Relaxed structures from a DFT study of Fe on Zn's site at the I1 stacking fault on (0001) in ZnO (P63mc)

They can include metastable forms and reference structures, such as a clean host or a free molecule. Learned potentials proposed many of the starting structures, and made any amorphous part.

A guest at one site (FeO108Zn107, charge +1, net moment 5 μB), relaxed in r2SCAN:
216
Lattice="9.7068 -5.6042 0 0 11.2085 0 -1.6178 0.934 23.4646" pbc="T T T"
Zn 3.235 -0.024 0.01
Zn 6.477 -0.002 0
Zn 1.595 2.817 0.01
Zn 4.876 2.816 0.01
Zn 3.236 5.612 0
Zn 9.701 5.603 -0.001
O 4.853 -2.799 1.962
O 8.091 -2.803 1.961
O 0.001 0.001 1.964
O 3.236 0.009 1.96
O 6.47 0.001 1.965
O 1.625 2.798 1.959
O 4.846 2.798 1.959
O 8.086 2.802 1.962
O 0.002 5.603 1.962
O 3.235 5.604 1.964
O 6.469 5.603 1.962
O 1.618 8.41 1.962
Zn 6.471 -3.736 2.605
Zn 1.616 -0.934 2.61
Zn 4.855 -0.934 2.611
Zn 8.09 -0.934 2.606
Zn -0.002 1.867 2.61
Zn 3.235 1.869 2.627
Zn 6.472 1.868 2.61
Zn 1.618 4.672 2.61
Zn 4.853 4.673 2.61
Zn 8.088 4.67 2.606
Zn 0 7.473 2.606
Zn 3.236 7.474 2.607
O 6.471 -3.737 4.574
O 1.619 -0.934 4.577
O 4.852 -0.934 4.577
O 8.089 -0.935 4.575
O 0.002 1.868 4.576
O 3.236 1.867 4.587
O 6.47 1.868 4.577
O 1.618 4.668 4.576
O 4.853 4.668 4.577
O 8.089 4.67 4.575
O 0 7.472 4.575
O 3.236 7.471 4.576
Zn 8.089 -2.803 5.215
Zn 0 -0.001 5.216
Zn 3.236 -0.003 5.223
Zn 6.472 -0.001 5.216
Zn 1.616 2.803 5.223
Zn 4.855 2.803 5.223
Zn 8.09 2.802 5.215
Zn 0 5.604 5.215
Zn 3.235 5.604 5.216
Zn 6.472 5.604 5.215
Zn 1.618 8.405 5.215
Zn 4.854 8.405 5.215
O 8.089 -2.804 7.188
O 3.235 -0.002 7.193
O 6.471 -0.002 7.188
O 1.617 2.8 7.193
O 4.853 2.8 7.193
O 8.089 2.8 7.188
O 0 5.602 7.188
O 3.235 5.602 7.188
O 6.471 5.602 7.187
O 1.617 8.404 7.188
O 4.853 8.404 7.188
O 0 11.207 7.188
Zn 4.854 -0.937 7.822
Zn 8.089 -0.936 7.821
Zn -0.001 1.866 7.824
Zn 3.235 1.866 7.825
Zn 6.472 1.866 7.822
Zn 1.617 4.669 7.824
Zn 4.853 4.67 7.822
Zn 8.089 4.668 7.82
Zn 0 7.47 7.82
Zn 3.235 7.47 7.82
Zn 6.471 7.471 7.82
Zn 1.616 10.272 7.823
O 6.472 -3.738 9.797
O 4.853 -0.936 9.799
O 8.089 -0.936 9.798
O 0 1.866 9.8
O 3.235 1.866 9.802
O 6.471 1.866 9.799
O 1.618 4.668 9.8
O 4.854 4.669 9.799
O 8.09 4.669 9.797
O 0 7.469 9.797
O 3.236 7.469 9.797
O 1.617 10.271 9.799
Zn 8.089 -2.803 10.426
Zn 3.235 -0.002 10.426
Zn 6.471 -0.002 10.424
Zn 1.617 2.8 10.43
Zn 4.853 2.801 10.426
Zn 8.089 2.8 10.423
Zn -0.001 5.602 10.426
Zn 3.235 5.602 10.426
Zn 6.472 5.603 10.424
Zn 1.618 8.403 10.424
Zn 4.853 8.404 10.423
Zn 0 11.207 10.426
O 8.09 -2.803 12.413
O 0.001 -0.001 12.413
O 3.234 -0.001 12.413
O 6.47 -0.001 12.411
O 1.617 2.801 12.418
O 4.852 2.801 12.413
O 8.089 2.801 12.41
O -0.001 5.601 12.413
O 3.235 5.601 12.413
O 6.472 5.603 12.411
O 1.617 8.403 12.411
O 4.853 8.404 12.41
Zn 8.089 -4.671 13.031
Zn 6.47 -1.87 13.028
Zn 1.617 0.932 13.036
Zn 4.852 0.933 13.03
Zn 8.088 0.933 13.028
Zn -0.001 3.735 13.036
Zn 3.235 3.735 13.036
Zn 6.471 3.735 13.028
Zn 1.617 6.536 13.031
Zn 4.853 6.537 13.028
Zn 0 9.339 13.028
Zn 3.235 9.339 13.028
O 8.089 -4.67 15.018
O 3.235 -1.867 15.014
O 6.471 -1.869 15.014
O 1.617 0.934 15.025
O 4.852 0.934 15.018
O 8.089 0.934 15.014
O -0.001 3.736 15.025
O 3.235 3.736 15.025
O 6.47 3.735 15.014
O 1.617 6.537 15.018
O 4.852 6.538 15.014
O -0.001 9.341 15.014
Zn 4.853 -2.802 15.625
Zn 8.084 -2.803 15.629
Zn 3.237 -0.003 15.629
Zn 6.471 -0.001 15.624
Zn 1.617 2.802 15.629
Zn 4.856 2.801 15.629
Zn 8.088 2.802 15.625
Zn -0.002 5.607 15.629
Zn 3.236 5.607 15.629
Zn 6.47 5.603 15.624
Zn 1.617 8.407 15.624
Zn -0.003 11.206 15.629
O 4.853 -2.802 17.613
O 8.09 -2.8 17.624
O 0.001 0.001 17.624
O 3.233 0.001 17.624
O 6.47 0.001 17.611
O 1.617 2.803 17.633
O 4.852 2.804 17.623
O 8.088 2.803 17.613
O -0.001 5.603 17.624
O 3.236 5.602 17.624
O 6.471 5.605 17.611
O 1.617 8.406 17.611
Zn 6.465 -1.864 18.226
Zn 1.617 0.926 18.203
Zn 4.858 0.932 18.227
Zn 8.083 0.938 18.226
Zn -0.008 3.741 18.203
Zn 3.243 3.741 18.203
Zn 6.476 3.74 18.226
Zn 1.617 6.544 18.227
Zn 4.858 6.542 18.226
Zn 8.084 6.536 18.227
Zn -0.001 9.335 18.226
Zn 3.235 9.335 18.226
O 8.095 -4.665 20.212
O 3.23 -1.862 20.212
O 6.477 -1.865 20.212
O 4.846 0.939 20.212
O 8.09 0.928 20.211
O 1.617 1.001 20.24
O 0.057 3.704 20.239
O 3.178 3.704 20.24
O 6.464 3.739 20.211
O 1.617 6.532 20.212
O 4.851 6.533 20.211
O 0.004 9.346 20.211
Zn 4.853 -2.801 20.839
Zn 8.063 -2.811 20.849
Zn 6.468 0.003 20.845
Fe 1.617 2.803 20.843
Zn 8.088 2.803 20.839
Zn -0.004 5.632 20.85
Zn 6.473 5.607 20.846
Zn 1.617 8.405 20.846
Zn 3.257 -0.016 20.85
Zn 4.878 2.793 20.85
Zn 3.239 5.633 20.85
Zn -0.022 11.193 20.85
O 1.618 2.803 22.742
O 4.853 -2.801 22.812
O 8.097 -2.801 22.814
O 0.004 0.008 22.814
O 3.232 0.009 22.814
O 6.472 0.001 22.817
O 4.846 2.803 22.815
O 8.089 2.804 22.812
O 0.004 5.599 22.815
O 3.231 5.599 22.815
O 6.47 5.605 22.817
O 1.618 8.409 22.817
Zn 3.237 -1.869 23.459
Zn 6.468 -1.867 23.459
Zn 8.088 0.938 23.459
Zn 6.474 3.737 23.459
Zn 4.855 6.542 23.459
Zn -0.002 9.339 23.459

A guest at one site (FeO108Zn107, charge +1, net moment 5 μB), relaxed in r2SCAN:
216
Lattice="9.7068 -5.6042 0 0 11.2085 0 -1.6178 0.934 23.4646" pbc="T T T"
Zn 8.089 -2.802 -0.001
Zn 0 0 -0.001
Zn 3.235 0 0
Zn 6.471 0 -0.002
Zn 1.617 2.802 0.003
Zn 4.853 2.802 0
Zn 0 5.604 -0.001
Zn 3.235 5.604 -0.001
O 4.853 -2.803 1.978
O 8.09 -2.803 1.981
O 0 0.001 1.981
O 3.235 0.001 1.982
O 6.472 -0.001 1.98
O 1.618 2.802 1.986
O 4.852 2.802 1.982
O 8.089 2.802 1.978
O 0.001 5.603 1.981
O 3.234 5.603 1.981
O 6.47 5.604 1.98
O 1.618 8.407 1.98
Zn 6.471 -3.736 2.596
Zn 1.618 -0.934 2.598
Zn 4.853 -0.935 2.596
Zn 8.089 -0.935 2.598
Zn -0.001 1.868 2.602
Zn 3.236 1.868 2.602
Zn 6.471 1.868 2.596
Zn 1.618 4.671 2.602
Zn 4.853 4.67 2.598
Zn 8.089 4.67 2.596
Zn 0 7.472 2.596
Zn 3.236 7.472 2.596
O 6.472 -3.736 4.582
O 1.618 -0.933 4.586
O 4.853 -0.934 4.582
O 8.09 -0.935 4.585
O 0 1.868 4.592
O 3.236 1.868 4.592
O 6.471 1.868 4.582
O 1.618 4.67 4.592
O 4.853 4.669 4.585
O 8.09 4.67 4.582
O 0 7.471 4.582
O 3.236 7.471 4.582
Zn 4.854 -2.803 5.193
Zn 8.086 -2.802 5.197
Zn 3.237 -0.004 5.197
Zn 6.47 0 5.192
Zn 1.618 2.802 5.195
Zn 4.857 2.803 5.197
Zn 8.089 2.802 5.193
Zn -0.003 5.607 5.197
Zn 3.238 5.606 5.197
Zn 6.472 5.604 5.192
Zn 1.618 8.405 5.192
Zn -0.001 11.205 5.197
O 4.853 -2.803 7.181
O 8.09 -2.804 7.192
O -0.001 0.001 7.192
O 3.236 0.001 7.192
O 6.472 -0.001 7.18
O 1.618 2.801 7.199
O 4.852 2.8 7.192
O 8.089 2.802 7.181
O 0.002 5.603 7.192
O 3.233 5.603 7.192
O 6.47 5.603 7.179
O 1.618 8.407 7.18
Zn 4.859 -0.938 7.795
Zn 8.085 -0.932 7.796
Zn -0.007 1.863 7.77
Zn 3.243 1.863 7.77
Zn 6.477 1.864 7.795
Zn 1.618 4.678 7.77
Zn 4.858 4.672 7.796
Zn 8.083 4.667 7.795
Zn 0 7.478 7.795
Zn 3.235 7.478 7.795
Zn 6.466 7.468 7.795
Zn 1.618 10.269 7.795
O 6.477 -3.74 9.78
O 1.617 -0.924 9.781
O 4.853 -0.928 9.78
O 8.098 -0.94 9.781
O 0.057 1.901 9.806
O 3.177 1.901 9.806
O 6.465 1.865 9.78
O 1.618 4.603 9.806
O 4.844 4.665 9.781
O 8.089 4.677 9.78
O 0.005 7.468 9.78
O 3.23 7.468 9.78
Zn 4.853 -2.803 10.409
Zn 8.063 -2.794 10.42
Zn 3.241 -0.027 10.42
Zn 6.475 -0.003 10.416
Fe 1.617 2.802 10.409
Zn 4.879 2.81 10.42
Zn 8.089 2.802 10.41
Zn -0.021 5.622 10.42
Zn 3.256 5.622 10.42
Zn 6.467 5.601 10.416
Zn 1.618 8.411 10.416
Zn -0.006 11.181 10.42
O 1.617 2.801 12.314
O 8.095 -2.809 12.389
O -0.003 0.009 12.389
O 3.236 0.009 12.388
O 6.478 -0.005 12.392
O 4.845 2.795 12.388
O 8.088 2.801 12.387
O 0.008 5.6 12.389
O 3.226 5.6 12.389
O 6.463 5.599 12.392
O 1.617 8.414 12.392
O 4.852 8.406 12.387
Zn 3.239 -1.868 13.036
Zn 6.469 -1.872 13.036
Zn 1.617 0.908 13.044
Zn 4.864 0.927 13.04
Zn 8.09 0.936 13.036
Zn -0.023 3.748 13.044
Zn 3.257 3.748 13.044
Zn 6.472 3.732 13.036
Zn 4.85 6.541 13.036
Zn 8.077 6.531 13.04
Zn 1.617 6.551 13.039
Zn -0.005 9.34 13.036
O 3.235 -1.865 15.003
O 6.473 -1.87 15.003
O 1.617 0.942 14.995
O 4.853 0.933 15.005
O 8.091 0.932 15.003
O 0.006 3.732 14.995
O 3.227 3.731 14.995
O 6.467 3.734 15.003
O 1.617 6.538 15.005
O 4.849 6.536 15.003
O 8.088 6.537 15.005
O -0.001 9.343 15.003
Zn 8.088 -2.804 15.649
Zn 3.236 0 15.649
Zn 6.472 -0.002 15.647
Zn 4.852 2.8 15.649
Zn 8.088 2.802 15.646
Zn 0 5.605 15.649
Zn 3.233 5.605 15.649
Zn 6.468 5.602 15.647
Zn 1.617 8.408 15.647
Zn 4.852 8.406 15.646
Zn -0.002 11.209 15.649
Zn 1.617 2.801 15.662
O 4.853 -2.802 17.616
O 8.09 -2.802 17.616
O 0.001 0.001 17.616
O 3.233 0.001 17.616
O 6.471 0 17.616
O 1.617 2.802 17.622
O 4.851 2.803 17.616
O 8.088 2.802 17.616
O 0 5.602 17.615
O 3.234 5.602 17.616
O 6.47 5.604 17.616
O 1.617 8.406 17.616
Zn 8.088 -4.671 18.255
Zn 3.235 -1.868 18.255
Zn 6.471 -1.869 18.255
Zn 1.617 0.932 18.262
Zn 4.853 0.934 18.255
Zn 8.089 0.934 18.255
Zn -0.002 3.737 18.261
Zn 3.236 3.737 18.261
Zn 6.47 3.736 18.255
Zn 1.617 6.538 18.255
Zn 4.852 6.538 18.255
Zn -0.001 9.34 18.255
O 8.089 -4.67 20.228
O 3.235 -1.868 20.228
O 6.471 -1.869 20.228
O 1.617 0.934 20.232
O 4.853 0.934 20.228
O 8.089 0.933 20.228
O -0.001 3.736 20.232
O 3.235 3.736 20.232
O 6.47 3.736 20.228
O 1.617 6.538 20.228
O 4.852 6.538 20.227
O -0.001 9.341 20.228
Zn 4.853 -2.802 20.86
Zn 8.088 -2.803 20.863
Zn 3.236 -0.001 20.862
Zn 6.471 -0.001 20.86
Zn 1.617 2.802 20.865
Zn 4.853 2.801 20.862
Zn 8.089 2.802 20.86
Zn 0 5.605 20.863
Zn 3.235 5.605 20.862
Zn 6.47 5.604 20.859
Zn 1.617 8.406 20.86
Zn -0.002 11.208 20.862
O 4.854 -2.802 22.837
O 8.089 -2.802 22.84
O 0 0 22.839
O 3.235 0 22.839
O 6.471 0 22.837
O 1.617 2.802 22.841
O 4.853 2.802 22.838
O 8.089 2.801 22.837
O 0 5.603 22.839
O 3.235 5.604 22.839
O 6.471 5.605 22.837
O 1.617 8.406 22.837
Zn 3.235 -1.869 23.461
Zn 6.471 3.736 23.461
Zn 4.853 6.538 23.462
Zn 0 9.34 23.462

A guest at one site (FeO108Zn107, charge +1, net moment 5 μB), relaxed in r2SCAN:
216
Lattice="9.7068 -5.6042 0 0 11.2085 0 -1.6178 0.934 23.4646" pbc="T T T"
Zn 8.089 -2.802 0.002
Zn -0.001 0 0.004
Zn 3.235 0 0.006
Zn 6.472 0 0.003
Zn 1.617 2.802 0.004
Zn 4.854 2.802 0.003
Zn 8.089 2.802 0.001
Zn 0 5.604 0.001
Zn 3.235 5.603 0.001
Zn 6.471 5.604 0.001
Zn 1.618 8.405 0.003
Zn 4.853 8.405 0.003
O 4.854 -2.803 1.98
O 8.09 -2.803 1.979
O 0 0 1.98
O 3.235 0 1.982
O 6.472 0 1.979
O 1.618 2.801 1.98
O 4.853 2.802 1.98
O 8.089 2.802 1.978
O 0 5.604 1.978
O 3.235 5.604 1.978
O 6.472 5.604 1.978
O 1.618 8.406 1.98
Zn 6.472 -3.737 2.603
Zn 1.617 -0.934 2.607
Zn 4.854 -0.934 2.604
Zn 8.09 -0.935 2.603
Zn 0 1.868 2.607
Zn 3.235 1.868 2.606
Zn 6.472 1.868 2.603
Zn 1.618 4.67 2.604
Zn 4.853 4.67 2.603
Zn 8.089 4.67 2.604
Zn 0 7.472 2.603
Zn 3.236 7.472 2.603
O 6.472 -3.736 4.585
O 1.618 -0.933 4.589
O 4.853 -0.934 4.586
O 8.089 -0.934 4.585
O 0.001 1.867 4.589
O 3.235 1.868 4.589
O 6.472 1.868 4.585
O 1.618 4.669 4.586
O 4.854 4.67 4.585
O 8.091 4.671 4.586
O 0 7.472 4.585
O 3.236 7.472 4.585
Zn 4.854 -2.802 5.202
Zn 8.089 -2.802 5.202
Zn 0 0 5.207
Zn 3.237 0 5.207
Zn 6.471 0 5.202
Zn 1.618 2.802 5.207
Zn 4.855 2.802 5.202
Zn 8.09 2.802 5.202
Zn 0.001 5.604 5.202
Zn 3.236 5.604 5.202
Zn 6.472 5.604 5.202
Zn 1.618 8.405 5.202
O 4.854 -2.801 7.188
O 8.09 -2.802 7.189
O 0 0 7.196
O 3.236 0 7.196
O 6.471 -0.001 7.188
O 1.618 2.802 7.196
O 4.854 2.802 7.188
O 8.089 2.803 7.188
O 0.002 5.604 7.188
O 3.235 5.604 7.188
O 6.473 5.603 7.188
O 1.618 8.406 7.188
Zn 6.471 -3.737 7.798
Zn 4.857 -0.936 7.803
Zn 8.09 -0.933 7.798
Zn -0.002 1.87 7.799
Zn 3.239 1.869 7.799
Zn 6.472 1.867 7.798
Zn 1.618 4.673 7.803
Zn 4.854 4.671 7.798
Zn 8.087 4.669 7.803
Zn 0 7.472 7.798
Zn 3.237 7.472 7.798
Zn 1.618 10.271 7.799
O 6.472 -3.736 9.785
O 1.619 -0.933 9.797
O 4.85 -0.931 9.798
O 8.089 -0.934 9.786
O 0.001 1.868 9.797
O 3.235 1.868 9.797
O 6.472 1.868 9.786
O 1.618 4.666 9.798
O 4.854 4.671 9.786
O 8.094 4.673 9.798
O 0 7.472 9.786
O 3.236 7.472 9.785
Zn 8.083 -2.798 10.4
Zn 3.239 -0.001 10.377
Zn 6.476 0.002 10.401
Zn 1.618 2.806 10.377
Zn 4.861 2.806 10.4
Zn 8.089 2.798 10.401
Zn -0.003 5.607 10.401
Zn 3.24 5.607 10.401
Zn 6.468 5.606 10.401
Zn 1.618 8.398 10.4
Zn 4.855 8.402 10.401
Zn -0.002 11.207 10.377
O 4.85 -2.795 12.392
O 8.095 -2.805 12.391
O 0.059 0.034 12.421
O 3.177 0.034 12.421
O 6.464 0 12.392
O 1.618 2.733 12.422
O 4.847 2.799 12.391
O 8.092 2.809 12.392
O 0.004 5.598 12.392
O 3.232 5.598 12.392
O 6.479 5.604 12.392
O 1.618 8.413 12.391
Zn 6.473 -1.869 13.026
Fe 1.618 0.934 13.033
Zn 4.878 0.945 13.032
Zn 8.089 0.934 13.021
Zn 6.47 3.735 13.026
Zn -0.022 3.752 13.032
Zn 3.258 3.752 13.032
Zn 1.618 6.54 13.026
Zn 4.854 6.538 13.021
Zn 8.065 6.55 13.032
Zn -0.002 9.313 13.032
Zn 3.238 9.314 13.032
O 1.618 0.934 14.931
O 8.097 -4.67 14.997
O 3.231 -1.862 14.996
O 6.471 -1.868 14.997
O 4.846 0.934 14.997
O 8.089 0.934 14.994
O 0.004 3.729 14.997
O 3.232 3.729 14.997
O 6.472 3.736 14.997
O 1.618 6.537 14.997
O 4.853 6.538 14.994
O 0.004 9.347 14.996
Zn 8.083 -2.799 15.646
Zn 6.474 0 15.64
Zn 4.859 2.805 15.646
Zn 8.087 2.799 15.64
Zn -0.002 5.607 15.64
Zn 3.237 5.607 15.64
Zn 6.468 5.604 15.64
Zn 1.618 8.399 15.646
Zn 4.855 8.403 15.64
Zn 3.259 -0.014 15.658
Zn 1.618 2.829 15.658
Zn -0.023 11.195 15.659
O 4.851 -2.801 17.608
O 8.09 -2.803 17.611
O 0.007 0.004 17.608
O 3.228 0.004 17.608
O 6.469 0.001 17.607
O 1.618 2.794 17.608
O 4.852 2.801 17.611
O 8.091 2.803 17.607
O 0 5.601 17.607
O 3.235 5.601 17.607
O 6.474 5.605 17.607
O 1.618 8.407 17.611
Zn 8.087 -4.669 18.257
Zn 6.47 -1.868 18.252
Zn 1.618 0.934 18.273
Zn 4.855 0.935 18.257
Zn 8.089 0.934 18.251
Zn -0.002 3.737 18.257
Zn 3.238 3.737 18.257
Zn 6.472 3.737 18.252
Zn 1.618 6.536 18.252
Zn 4.853 6.538 18.251
Zn 0 9.338 18.257
Zn 3.235 9.338 18.257
O 8.09 -4.671 20.223
O 3.235 -1.867 20.223
O 6.471 -1.869 20.221
O 1.617 0.934 20.233
O 4.852 0.933 20.223
O 8.089 0.934 20.22
O 0.001 3.735 20.223
O 3.234 3.735 20.223
O 6.471 3.736 20.221
O 1.617 6.538 20.221
O 4.853 6.538 20.22
O 0 9.342 20.223
Zn 4.854 -2.803 20.861
Zn 8.088 -2.802 20.862
Zn 3.237 -0.001 20.868
Zn 6.472 -0.001 20.861
Zn 1.617 2.804 20.868
Zn 4.853 2.802 20.862
Zn 8.088 2.801 20.861
Zn -0.001 5.605 20.861
Zn 3.235 5.605 20.861
Zn 6.47 5.604 20.861
Zn 1.617 8.406 20.862
Zn -0.002 11.207 20.868
O 4.853 -2.802 22.833
O 8.089 -2.802 22.834
O 0 0 22.839
O 3.236 0 22.839
O 6.471 0 22.833
O 1.618 2.802 22.839
O 4.853 2.802 22.834
O 8.089 2.802 22.833
O 0 5.603 22.833
O 3.236 5.604 22.833
O 6.471 5.604 22.833
O 1.618 8.406 22.834

A guest at one site (FeO108Zn107, charge +1, net moment 5 μB), relaxed in r2SCAN:
216
Lattice="9.7068 -5.6042 0 0 11.2085 0 -1.6178 0.934 23.4646" pbc="T T T"
O 4.854 -2.801 1.975
O 8.09 -2.803 1.975
O 0.001 0 1.978
O 3.236 0 1.985
O 6.471 0 1.978
O 1.618 2.802 1.985
O 4.854 2.802 1.985
O 8.089 2.801 1.975
O 0.002 5.604 1.975
O 3.236 5.603 1.978
O 6.47 5.604 1.975
O 1.618 8.407 1.975
Zn 6.472 -3.736 2.586
Zn 4.856 -0.937 2.589
Zn 8.091 -0.935 2.585
Zn -0.003 1.867 2.59
Zn 3.236 1.868 2.589
Zn 6.475 1.867 2.589
Zn 1.618 4.673 2.59
Zn 4.855 4.673 2.59
Zn 8.088 4.669 2.585
Zn 0 7.472 2.586
Zn 3.236 7.473 2.585
Zn 1.616 10.272 2.59
O 6.472 -3.736 4.574
O 1.621 -0.934 4.585
O 4.852 -0.934 4.585
O 8.089 -0.934 4.572
O 0.002 1.87 4.585
O 3.236 1.868 4.593
O 6.47 1.869 4.584
O 1.618 4.668 4.585
O 4.855 4.668 4.585
O 8.09 4.67 4.572
O 0.001 7.472 4.574
O 3.236 7.472 4.572
Zn 8.084 -2.799 5.187
Zn 3.236 -0.009 5.164
Zn 6.477 -0.003 5.188
Zn 1.611 2.806 5.164
Zn 4.861 2.806 5.164
Zn 8.095 2.805 5.187
Zn -0.005 5.607 5.187
Zn 3.236 5.61 5.188
Zn 6.477 5.607 5.187
Zn 1.618 8.4 5.187
Zn 4.854 8.4 5.187
Zn -0.004 11.205 5.188
O 4.848 -2.797 7.173
O 8.096 -2.801 7.173
O 0.006 0.003 7.173
O 6.465 0.003 7.173
O 3.236 0.066 7.201
O 1.675 2.769 7.201
O 4.796 2.769 7.201
O 8.082 2.804 7.173
O 0.002 5.597 7.173
O 3.236 5.596 7.173
O 6.469 5.597 7.173
O 1.623 8.411 7.173
Zn 6.471 -3.736 7.8
Zn 4.875 -0.951 7.811
Zn 8.087 -0.933 7.807
Zn -0.025 1.857 7.811
Fe 3.236 1.868 7.805
Zn 6.497 1.857 7.812
Zn 1.614 4.697 7.811
Zn 4.857 4.697 7.812
Zn 8.091 4.672 7.807
Zn 0 7.472 7.8
Zn 3.236 7.47 7.807
Zn 1.596 10.258 7.811
O 3.235 1.868 9.705
O 6.471 -3.736 9.773
O 1.62 -0.927 9.776
O 4.85 -0.927 9.776
O 8.089 -0.934 9.778
O 0.007 1.867 9.776
O 6.463 1.868 9.776
O 1.622 4.664 9.776
O 4.849 4.664 9.776
O 8.087 4.67 9.779
O 0 7.473 9.773
O 3.235 7.473 9.778
Zn 8.086 -2.802 10.422
Zn 3.235 -0.027 10.437
Zn 6.476 -0.003 10.428
Zn 1.594 2.816 10.437
Zn 4.876 2.816 10.437
Zn 8.092 2.802 10.422
Zn -0.002 5.607 10.422
Zn 3.235 5.611 10.428
Zn 6.472 5.607 10.422
Zn 1.616 8.404 10.422
Zn 4.855 8.404 10.422
Zn -0.006 11.205 10.428
O 4.853 -2.797 12.394
O 8.092 -2.804 12.394
O 3.235 0.01 12.39
O 6.472 0 12.397
O 1.626 2.797 12.39
O 4.845 2.797 12.39
O 8.085 2.8 12.394
O 0.004 5.602 12.394
O 3.235 5.605 12.397
O 6.467 5.602 12.394
O 1.617 8.411 12.394
O -0.001 11.208 12.397
Zn 3.235 -1.867 13.04
Zn 6.475 -1.87 13.04
Zn 1.612 0.931 13.047
Zn 4.859 0.931 13.047
Zn 8.092 0.932 13.04
Zn 0.001 3.736 13.04
Zn 3.235 3.743 13.047
Zn 6.47 3.736 13.04
Zn 1.618 6.543 13.04
Zn 4.853 6.543 13.04
Zn 8.085 6.536 13.04
Zn -0.004 9.338 13.04
O 3.235 -1.865 15.007
O 6.472 -1.868 15.009
O 1.617 0.934 15.012
O 4.853 0.934 15.012
O 8.089 0.933 15.009
O 0.002 3.735 15.007
O 3.235 3.736 15.012
O 6.468 3.735 15.007
O 1.618 6.539 15.009
O 4.852 6.54 15.009
O 8.088 6.538 15.009
O -0.002 9.34 15.009
Zn 4.853 -2.801 15.648
Zn 8.09 -2.803 15.648
Zn 6.472 -0.001 15.649
Zn 8.088 2.801 15.648
Zn 0.001 5.604 15.648
Zn 3.235 5.606 15.649
Zn 6.47 5.604 15.648
Zn 1.617 8.408 15.648
Zn -0.002 11.208 15.649
Zn 3.235 0 15.653
Zn 1.617 2.802 15.653
Zn 4.853 2.802 15.653
O 4.853 -2.802 17.62
O 8.09 -2.802 17.62
O 0 0 17.622
O 3.235 0 17.624
O 6.471 0 17.622
O 1.618 2.802 17.623
O 4.853 2.802 17.624
O 8.089 2.802 17.62
O 0 5.604 17.62
O 3.235 5.604 17.622
O 6.471 5.604 17.62
O 1.618 8.407 17.62
Zn 8.089 -4.67 18.253
Zn 3.235 -1.868 18.254
Zn 6.472 -1.868 18.253
Zn 1.617 0.934 18.256
Zn 4.854 0.934 18.255
Zn 8.09 0.934 18.253
Zn 0 3.736 18.255
Zn 3.235 3.737 18.256
Zn 6.471 3.736 18.254
Zn 1.617 6.539 18.253
Zn 4.853 6.539 18.253
Zn 0 9.34 18.253
O 8.089 -4.67 20.231
O 3.235 -1.868 20.231
O 6.472 -1.869 20.23
O 1.618 0.935 20.233
O 4.853 0.934 20.232
O 8.09 0.933 20.23
O 0.001 3.736 20.232
O 3.235 3.736 20.233
O 6.471 3.736 20.231
O 1.618 6.538 20.23
O 4.853 6.538 20.23
O 0 9.341 20.23
Zn 4.854 -2.802 20.854
Zn 8.09 -2.802 20.856
Zn 0 0 20.856
Zn 3.235 0 20.857
Zn 6.472 0 20.855
Zn 1.618 2.802 20.86
Zn 4.853 2.802 20.857
Zn 8.089 2.802 20.854
Zn 0 5.604 20.856
Zn 3.235 5.604 20.856
Zn 6.471 5.604 20.855
Zn 1.618 8.406 20.855
O 4.854 -2.802 22.836
O 8.091 -2.802 22.839
O 0.001 0.001 22.839
O 3.235 0.001 22.839
O 6.471 0 22.837
O 1.618 2.802 22.844
O 4.853 2.802 22.839
O 8.09 2.802 22.836
O 0.001 5.603 22.839
O 3.236 5.603 22.838
O 6.472 5.605 22.837
O 1.618 8.405 22.837
Zn 3.236 -1.868 23.453
Zn 6.472 -1.868 23.453
Zn -1.617 0.934 23.455
Zn 1.618 0.933 23.46
Zn 4.854 0.934 23.455
Zn 0 3.736 23.46
Zn 3.237 3.736 23.46
Zn 6.472 3.736 23.453
Zn -1.617 6.538 23.453
Zn 1.618 6.538 23.455
Zn 4.854 6.538 23.453
Zn 0 9.34 23.453
